Relaxed structures: P4/nmm ZrS(001) on Cmcm CaSO4(010)

4 cells of ZrS(001) on 1 of CaSO4(010), with [010] along [100]; the film is strained by −3.0% and −3.3% in the plane and +4.3% along its normal. The learned potential PET-MAD placed the film on the substrate, for up to three pairs of terminations. DFT then relaxed up to 6 Å on each side of the interface, with the rest of the substrate held and the rest of the film rigid, and the same atoms of each slab alone.

The interface (12 Ca, 48 O, 36 S and 24 Zr atoms), relaxed in r2SCAN+rVV10:
120
Lattice="6.9452 0 0 0 6.9712 0 0 0 50.4" pbc="T T F"
O 2.242 1.742 7.393
O 4.696 1.746 7.383
S 3.472 1.742 8.189
Ca 6.942 1.737 8.271
O 0.01 4.022 8.479
O 0 6.422 8.474
O 3.478 0.542 9.095
O 3.475 2.939 9.098
S 0.001 5.223 9.32
Ca 3.47 5.225 9.589
O 1.187 5.23 10.23
O 5.753 5.22 10.221
O 1.19 1.741 10.466
O 5.757 1.74 10.467
S 0.001 1.742 11.343
Ca 3.472 1.741 11.274
O 3.473 4.044 11.677
O 3.473 6.409 11.674
O 0.001 0.558 12.228
O 0.002 2.925 12.228
Ca 0 5.228 12.521
S 3.473 5.227 12.567
O 2.284 5.228 13.433
O 4.661 5.228 13.433
O 2.284 1.743 13.566
O 4.661 1.743 13.566
Ca 0 1.743 14.423
S 3.473 1.743 14.44
O 0 4.049 14.766
O 0 6.408 14.766
O 3.473 0.563 15.324
O 3.473 2.922 15.324
S 0 5.228 15.65
Ca 3.473 5.228 15.667
O 1.188 5.228 16.523
O 5.757 5.228 16.523
O 1.188 1.743 16.656
O 5.757 1.743 16.656
S 0 1.743 17.53
Ca 3.473 1.743 17.513
O 3.473 4.049 17.856
O 3.473 6.408 17.856
O 0 0.563 18.414
O 0 2.922 18.414
S 3.473 5.228 18.74
Ca 0 5.228 18.757
O 2.284 5.228 19.613
O 4.661 5.228 19.613
O 2.284 1.743 19.747
O 4.661 1.743 19.747
Ca 0 1.743 20.63
S 3.473 1.743 20.615
O 6.944 4.047 20.94
O 6.944 6.411 20.942
O 3.472 0.562 21.509
O 3.472 2.927 21.507
S 6.944 5.228 21.83
Ca 3.471 5.23 21.875
O 1.191 5.227 22.705
O 5.75 5.227 22.704
O 1.195 1.748 22.835
O 5.747 1.747 22.834
Ca 3.471 1.748 23.592
S 6.943 1.744 23.734
O 3.47 4.04 24.099
O 3.47 6.428 24.089
O 6.942 0.535 24.557
O 6.942 2.947 24.567
Ca 6.939 5.229 24.935
S 3.467 5.238 24.984
O 2.227 5.242 25.791
O 4.704 5.242 25.797
S 6.933 0.034 27.633
S 6.933 3.51 27.639
S 3.459 0.129 27.757
S 3.459 3.42 27.775
Zr 5.153 5.26 28.449
Zr 1.768 5.26 28.452
Zr 1.699 1.778 28.605
Zr 5.221 1.779 28.605
Zr 6.921 3.473 30.543
Zr 6.921 6.91 30.527
Zr 3.448 3.457 30.567
Zr 3.449 6.921 30.556
S 1.706 1.703 31.35
S 5.19 1.703 31.349
S 1.713 5.194 31.382
S 5.185 5.194 31.383
S 3.448 3.445 33.491
S 6.921 3.445 33.491
S 3.448 6.931 33.491
S 6.921 6.931 33.491
Zr 1.712 1.703 34.234
Zr 5.185 1.703 34.234
Zr 1.712 5.188 34.234
Zr 5.185 5.188 34.234
Zr 3.448 3.443 36.243
Zr 6.92 3.443 36.243
Zr 3.448 6.928 36.243
Zr 6.92 6.928 36.243
S 1.711 1.7 36.989
S 5.184 1.7 36.989
S 1.711 5.186 36.989
S 5.184 5.186 36.989
S 3.45 3.439 39.379
S 6.922 3.439 39.379
S 3.45 6.925 39.379
S 6.922 6.925 39.379
Zr 1.713 1.696 40.189
Zr 5.186 1.696 40.189
Zr 1.713 5.182 40.189
Zr 5.186 5.182 40.189
Zr 3.448 3.439 42.098
Zr 6.92 3.439 42.098
Zr 3.448 6.924 42.098
Zr 6.92 6.924 42.098
S 1.71 1.697 42.894
S 5.183 1.697 42.894
S 1.71 5.182 42.894
S 5.183 5.182 42.894

The strained slab of P4/nmm ZrS(001) alone (24 S and 24 Zr atoms), relaxed in r2SCAN+rVV10:
48
Lattice="6.9452 0 0 0 6.9712 0 0 0 28.8" pbc="T T F"
S 3.435 0.015 6.84
S 6.908 0.015 6.84
S 3.435 3.501 6.84
S 6.908 3.501 6.84
Zr 1.699 1.758 7.742
Zr 5.171 1.758 7.742
Zr 1.699 5.243 7.742
Zr 5.171 5.243 7.742
Zr 3.438 0.011 9.702
Zr 6.91 0.011 9.702
Zr 3.438 3.497 9.702
Zr 6.91 3.497 9.702
S 1.701 1.754 10.514
S 5.174 1.754 10.514
S 1.701 5.24 10.514
S 5.174 5.24 10.514
S 3.438 0.01 12.649
S 6.911 0.01 12.649
S 3.438 3.495 12.649
S 6.911 3.495 12.649
Zr 1.702 1.753 13.393
Zr 5.175 1.753 13.393
Zr 1.702 5.238 13.393
Zr 5.175 5.238 13.393
Zr 3.438 0.007 15.401
Zr 6.91 0.007 15.401
Zr 3.438 3.493 15.401
Zr 6.91 3.493 15.401
S 1.701 1.75 16.147
S 5.174 1.75 16.147
S 1.701 5.236 16.147
S 5.174 5.236 16.147
S 3.44 0.004 18.538
S 6.912 0.004 18.538
S 3.44 3.49 18.538
S 6.912 3.49 18.538
Zr 1.703 1.747 19.348
Zr 5.176 1.747 19.348
Zr 1.703 5.232 19.348
Zr 5.176 5.232 19.348
Zr 3.438 0.003 21.257
Zr 6.911 0.003 21.257
Zr 3.438 3.489 21.257
Zr 6.911 3.489 21.257
S 1.7 1.747 22.052
S 5.173 1.747 22.052
S 1.7 5.233 22.052
S 5.173 5.233 22.052
